Relaxed structures from a DFT study of COOH adsorbed on Ru(0001) precovered with 9.8 CO per nm²

They can include metastable forms and reference structures, such as a clean host or a free molecule. Learned potentials proposed many of the starting structures, and made any amorphous part.

A slab (C11HO12Ru64), relaxed in rev-vdW-DF2 with the first 32 atoms held:
88
Lattice="10.8425 0 0 -5.4212 9.3898 0 0 0 22.5" pbc="T T F"
Ru 0 1.565 6
Ru 2.711 1.565 6
Ru 5.421 1.565 6
Ru 8.132 1.565 6
Ru -1.355 3.912 6
Ru 1.355 3.912 6
Ru 4.066 3.912 6
Ru 6.777 3.912 6
Ru -2.711 6.26 6
Ru 0 6.26 6
Ru 2.711 6.26 6
Ru 5.421 6.26 6
Ru -4.066 8.607 6
Ru -1.355 8.607 6
Ru 1.355 8.607 6
Ru 4.066 8.607 6
Ru 1.355 0.783 8.138
Ru 4.066 0.783 8.138
Ru 6.777 0.783 8.138
Ru 9.487 0.783 8.138
Ru 0 3.13 8.138
Ru 2.711 3.13 8.138
Ru 5.421 3.13 8.138
Ru 8.132 3.13 8.138
Ru -1.355 5.477 8.138
Ru 1.355 5.477 8.138
Ru 4.066 5.477 8.138
Ru 6.777 5.477 8.138
Ru -2.711 7.825 8.138
Ru 0 7.825 8.138
Ru 2.711 7.825 8.138
Ru 5.421 7.825 8.138
Ru 2.71 1.556 10.236
Ru 8.145 1.566 10.241
Ru -1.365 3.918 10.243
Ru 1.374 3.916 10.239
Ru -2.703 6.245 10.241
Ru 2.716 6.241 10.236
Ru 5.435 6.272 10.236
Ru -1.338 8.611 10.241
Ru 1.348 8.609 10.233
Ru 4.082 8.609 10.246
Ru 0.016 1.551 10.252
Ru 5.423 1.551 10.265
Ru 4.066 3.91 10.265
Ru 6.795 3.921 10.272
Ru 0.011 6.253 10.273
Ru -4.066 8.616 10.251
Ru 5.443 3.137 12.307
Ru 2.697 7.813 12.338
Ru 1.343 0.769 12.397
Ru 4.089 0.762 12.436
Ru 6.759 0.755 12.416
Ru 9.516 0.768 12.415
Ru -0.006 3.139 12.362
Ru 8.151 3.146 12.37
Ru 2.712 3.153 12.423
Ru -1.36 5.466 12.356
Ru 1.362 5.471 12.396
Ru 4.032 5.467 12.405
Ru -2.702 7.805 12.36
Ru 0.003 7.824 12.385
Ru 5.43 7.845 12.412
Ru 6.794 5.437 12.462
C 0.045 6.266 13.825
C 8.148 1.427 13.855
C 2.833 1.625 13.886
C 5.331 6.365 13.88
C 5.34 9.376 13.939
C 5.413 0.321 13.981
C 2.933 4.568 13.963
C 6.913 4.241 14.167
C -0.031 3.148 14.278
C -2.723 7.787 14.278
C 2.645 7.806 14.262
O 5.94 3.438 14.355
O 8.156 1.583 15.03
O -0.067 6.231 15.005
O 10.829 0.004 15.115
O 2.724 1.584 15.062
O 2.851 4.622 15.134
O 5.313 6.362 15.065
O 5.434 0.21 15.15
O 7.697 4.562 15.192
O -0.041 3.147 15.426
O -2.739 7.799 15.426
O 2.615 7.808 15.409
H 7.41 4.069 15.998

A slab (C11HO12Ru64), relaxed in rev-vdW-DF2 with the first 32 atoms held:
88
Lattice="10.8425 0 0 -5.4212 9.3898 0 0 0 22.5" pbc="T T F"
Ru 0 1.565 6
Ru 2.711 1.565 6
Ru 5.421 1.565 6
Ru 8.132 1.565 6
Ru -1.355 3.912 6
Ru 1.355 3.912 6
Ru 4.066 3.912 6
Ru 6.777 3.912 6
Ru -2.711 6.26 6
Ru 0 6.26 6
Ru 2.711 6.26 6
Ru 5.421 6.26 6
Ru -4.066 8.607 6
Ru -1.355 8.607 6
Ru 1.355 8.607 6
Ru 4.066 8.607 6
Ru 1.355 0.783 8.138
Ru 4.066 0.783 8.138
Ru 6.777 0.783 8.138
Ru 9.487 0.783 8.138
Ru 0 3.13 8.138
Ru 2.711 3.13 8.138
Ru 5.421 3.13 8.138
Ru 8.132 3.13 8.138
Ru -1.355 5.477 8.138
Ru 1.355 5.477 8.138
Ru 4.066 5.477 8.138
Ru 6.777 5.477 8.138
Ru -2.711 7.825 8.138
Ru 0 7.825 8.138
Ru 2.711 7.825 8.138
Ru 5.421 7.825 8.138
Ru 0.008 1.559 10.23
Ru 5.421 1.562 10.234
Ru 8.14 1.564 10.242
Ru -2.702 6.252 10.249
Ru 2.72 6.272 10.229
Ru -4.06 8.619 10.242
Ru -1.358 8.617 10.239
Ru 1.366 8.597 10.244
Ru 4.068 8.597 10.242
Ru 2.716 1.549 10.303
Ru -1.347 3.91 10.261
Ru 1.362 3.909 10.251
Ru 4.077 3.913 10.264
Ru 6.775 3.906 10.256
Ru -0.004 6.249 10.253
Ru 5.428 6.252 10.26
Ru -1.348 5.495 12.325
Ru 6.824 5.465 12.334
Ru 1.342 0.788 12.424
Ru 4.059 0.775 12.418
Ru 6.792 0.782 12.408
Ru 9.472 0.772 12.407
Ru 2.704 3.135 12.355
Ru 5.417 3.149 12.434
Ru -0.004 3.172 12.42
Ru 8.112 3.187 12.358
Ru 1.338 5.464 12.409
Ru 4.064 5.467 12.43
Ru -2.706 7.836 12.38
Ru -0.008 7.839 12.373
Ru 2.716 7.844 12.381
Ru 5.423 7.832 12.38
C 2.702 1.527 13.827
C 8.138 0.243 13.925
C 5.676 1.64 13.909
C -0.239 1.694 13.884
C 0.219 4.574 13.941
C 2.658 6.217 13.864
C 4.705 4.274 14.008
C 7.886 3.905 14.28
C -2.716 7.843 14.293
C 5.271 7.768 14.287
C 0.129 7.874 14.282
O 7.419 5.09 14.352
O 2.696 1.727 14.995
O 2.647 6.324 15.041
O 8.145 0.192 15.107
O 5.574 1.56 15.081
O -0.198 1.655 15.069
O 0.045 4.704 15.098
O 4.663 4.282 15.177
H 8.544 2.455 15.36
O 8.15 3.352 15.44
O 5.171 7.745 15.431
O -2.719 7.865 15.441
O 0.225 7.895 15.426

A slab (C11HO12Ru64), relaxed in rev-vdW-DF2 with the first 32 atoms held:
88
Lattice="10.8425 0 0 -5.4212 9.3898 0 0 0 22.5" pbc="T T F"
Ru 0 1.565 6
Ru 2.711 1.565 6
Ru 5.421 1.565 6
Ru 8.132 1.565 6
Ru -1.355 3.912 6
Ru 1.355 3.912 6
Ru 4.066 3.912 6
Ru 6.777 3.912 6
Ru -2.711 6.26 6
Ru 0 6.26 6
Ru 2.711 6.26 6
Ru 5.421 6.26 6
Ru -4.066 8.607 6
Ru -1.355 8.607 6
Ru 1.355 8.607 6
Ru 4.066 8.607 6
Ru 1.355 0.783 8.138
Ru 4.066 0.783 8.138
Ru 6.777 0.783 8.138
Ru 9.487 0.783 8.138
Ru 0 3.13 8.138
Ru 2.711 3.13 8.138
Ru 5.421 3.13 8.138
Ru 8.132 3.13 8.138
Ru -1.355 5.477 8.138
Ru 1.355 5.477 8.138
Ru 4.066 5.477 8.138
Ru 6.777 5.477 8.138
Ru -2.711 7.825 8.138
Ru 0 7.825 8.138
Ru 2.711 7.825 8.138
Ru 5.421 7.825 8.138
Ru 2.703 1.568 10.248
Ru 5.437 1.565 10.232
Ru 8.123 1.568 10.241
Ru -1.341 3.904 10.233
Ru 4.066 3.913 10.241
Ru -0.01 6.265 10.241
Ru 2.731 6.263 10.239
Ru -4.068 8.618 10.237
Ru -1.349 8.589 10.236
Ru 4.07 8.593 10.239
Ru 0.01 1.571 10.251
Ru 1.351 3.897 10.252
Ru 6.786 3.901 10.265
Ru -2.701 6.254 10.262
Ru 5.417 6.271 10.279
Ru 1.358 8.603 10.276
Ru 4.084 0.772 12.338
Ru 6.762 5.485 12.314
Ru 1.355 0.805 12.413
Ru 6.78 0.782 12.387
Ru 9.484 0.759 12.358
Ru 0.02 3.114 12.402
Ru 2.69 3.116 12.414
Ru 5.447 3.104 12.421
Ru 8.116 3.11 12.428
Ru -1.354 5.5 12.423
Ru 1.366 5.49 12.361
Ru 4.048 5.493 12.365
Ru -2.674 7.817 12.416
Ru 0 7.819 12.391
Ru 2.714 7.814 12.358
Ru 5.399 7.782 12.452
C 1.355 8.619 13.824
C 1.395 2.342 13.939
C 4.075 3.766 13.857
C -1.43 3.95 13.878
C -3.905 8.715 13.887
C 6.778 2.667 13.98
C -1.625 6.897 13.974
C 5.287 6.606 14.168
C 9.509 0.725 14.276
C 4.148 0.763 14.263
C 1.394 5.507 14.276
O 6.254 5.796 14.356
O 4.049 3.934 15.03
O 1.416 8.579 15.008
O 1.367 2.358 15.116
O 6.778 2.556 15.149
O -1.355 3.915 15.057
O -1.519 6.944 15.143
O -3.942 8.719 15.07
O 4.498 6.923 15.19
O 9.522 0.728 15.424
O 4.181 0.765 15.409
O 1.404 5.513 15.424
H 4.774 6.42 15.992
